Relaxed structures: Pm-3m TmTl(110) on R-3m SnSb2Te4(0001)

4 cells of TmTl(110) on 5 of SnSb2Te4(0001), with [001] along [10-10]; the film is strained by +3.3% and +1.2% in the plane and −1.9% along its normal. The learned potential PET-MAD placed the film on the substrate, for up to three pairs of terminations. DFT then relaxed up to 6 Å on each side of the interface, with the rest of the substrate held and the rest of the film rigid, and the same atoms of each slab alone.

The interface (20 Sb, 10 Sn, 40 Te, 20 Tl and 20 Tm atoms), relaxed in r2SCAN+rVV10:
110
Lattice="0 7.5049 0 -10.8323 -3.7524 0 0 0 51.84" pbc="T T F"
Te -8.664 -2.498 6.593
Te -10.831 1.255 6.593
Te -6.498 1.255 6.593
Te -2.165 1.255 6.593
Te -4.331 5.007 6.593
Sb -10.828 -3.746 8.258
Sb -8.662 0.007 8.258
Sb -4.329 0.007 8.258
Sb -6.495 3.759 8.258
Sb -2.162 3.759 8.258
Te -6.501 -1.249 10.242
Te -8.668 2.504 10.242
Te -4.335 2.504 10.242
Te -0.002 2.504 10.242
Te -2.168 6.256 10.242
Sn -8.666 -2.502 12.115
Sn -6.499 1.251 12.115
Sn -2.167 1.251 12.115
Sn -4.333 5.003 12.115
Sn 0 5.003 12.115
Te -8.666 0 13.996
Te -4.333 0 13.996
Te 0 0 13.996
Te -6.499 3.752 13.996
Te -2.167 3.752 13.996
Sb -6.499 -1.251 15.971
Sb -8.666 2.502 15.971
Sb -4.333 2.502 15.971
Sb 0 2.502 15.971
Sb -2.167 6.254 15.971
Te -8.666 -2.502 17.628
Te -6.499 1.251 17.628
Te -2.167 1.251 17.628
Te -4.333 5.003 17.628
Te 0 5.003 17.628
Te -8.666 0 20.705
Te -4.333 0 20.705
Te 0 0 20.705
Te -6.499 3.752 20.705
Te -2.167 3.752 20.705
Sb -6.499 -1.251 22.362
Sb -8.666 2.502 22.362
Sb -4.333 2.502 22.362
Sb 0 2.502 22.362
Sb -2.167 6.254 22.362
Te -8.666 -2.502 24.337
Te -6.499 1.251 24.337
Te -2.167 1.251 24.337
Te -4.333 5.003 24.337
Te 0 5.003 24.337
Sn -8.666 0 26.218
Sn -4.333 0 26.218
Sn 0 0 26.218
Sn -6.499 3.752 26.218
Sn -2.167 3.752 26.218
Te -6.544 -1.262 28.072
Te -8.752 2.491 28.1
Te -4.334 2.501 28.139
Te -0.069 2.5 28.086
Te -2.195 6.238 28.075
Sb -8.901 -2.545 29.719
Sb -6.488 1.253 29.66
Sb -4.019 5.051 30.108
Sb -2.288 1.558 30.516
Te -9.125 -0.016 31.624
Te -0.081 0.104 31.817
Te -6.611 4.084 31.86
Te -4.179 -0.178 32.001
Sb -2.491 3.868 32.249
Tm -6.727 1.253 32.759
Tm -10.783 1.481 33.593
Tm -8.975 -2.255 33.66
Tm -4.89 4.474 34.314
Tl -4.217 1.504 34.784
Tl -2.397 6.58 34.852
Te -0.665 2.739 35.024
Tl -6.82 -0.71 35.133
Tl -8.068 2.688 35.061
Tm -1.899 1.031 37.214
Tm -1.69 4.715 37.199
Tl -4.484 -0.958 37.303
Tl -10.045 2.947 37.33
Tl -4.41 3.065 37.42
Tm -7.251 4.688 37.363
Tl -9.686 -0.804 37.501
Tm -7.076 1.117 37.494
Tm -9.941 -2.721 39.992
Tl -7.233 -0.845 39.992
Tm -9.941 1.031 39.992
Tm -4.525 1.031 39.992
Tl -7.233 2.907 39.992
Tl -1.817 2.907 39.992
Tm -4.525 4.783 39.992
Tl -1.817 6.66 39.992
Tl -9.937 -0.846 42.621
Tl -4.521 -0.846 42.621
Tm -7.233 1.033 42.629
Tm -1.817 1.033 42.629
Tl -9.937 2.906 42.621
Tl -4.521 2.906 42.621
Tm -7.233 4.785 42.629
Tm -1.817 4.785 42.629
Tm -9.945 -2.73 45.265
Tm -9.945 1.022 45.265
Tm -4.528 1.022 45.265
Tm -4.528 4.775 45.265
Tl -7.238 -0.854 45.399
Tl -7.238 2.899 45.399
Tl -1.822 2.899 45.399
Tl -1.822 6.651 45.399

The strained slab of Pm-3m TmTl(110) alone (20 Tl and 20 Tm atoms), relaxed in r2SCAN+rVV10:
40
Lattice="0 7.5049 0 -10.8323 -3.7524 0 0 0 24" pbc="T T F"
Tl -8.503 -0.495 6.583
Tl -3.089 -0.46 6.587
Tl -8.506 3.301 6.587
Tl -3.088 3.266 6.585
Tm -5.766 1.409 6.792
Tm -0.342 1.409 6.797
Tm -5.734 5.162 6.79
Tm -0.327 5.161 6.785
Tm -8.278 -2.33 9.401
Tl -5.566 -0.46 9.387
Tm -8.281 1.423 9.4
Tm -2.865 1.423 9.403
Tl -5.565 3.293 9.388
Tl -0.149 3.294 9.387
Tm -2.86 5.175 9.398
Tl -0.149 7.044 9.388
Tl -8.169 -0.453 11.982
Tl -2.752 -0.453 11.982
Tm -5.461 1.423 11.982
Tm -0.044 1.423 11.982
Tl -8.169 3.299 11.982
Tl -2.752 3.299 11.982
Tm -5.461 5.175 11.982
Tm -0.044 5.175 11.982
Tm -8.169 -2.328 14.619
Tl -5.457 -0.454 14.611
Tm -8.169 1.424 14.619
Tm -2.753 1.424 14.619
Tl -5.457 3.298 14.611
Tl -0.041 3.298 14.611
Tm -2.753 5.177 14.619
Tl -0.041 7.051 14.611
Tm -5.464 1.414 17.256
Tm -0.048 1.414 17.256
Tm -5.464 5.167 17.256
Tm -0.048 5.167 17.256
Tl -8.174 -0.462 17.389
Tl -2.757 -0.462 17.389
Tl -8.174 3.291 17.389
Tl -2.757 3.291 17.389
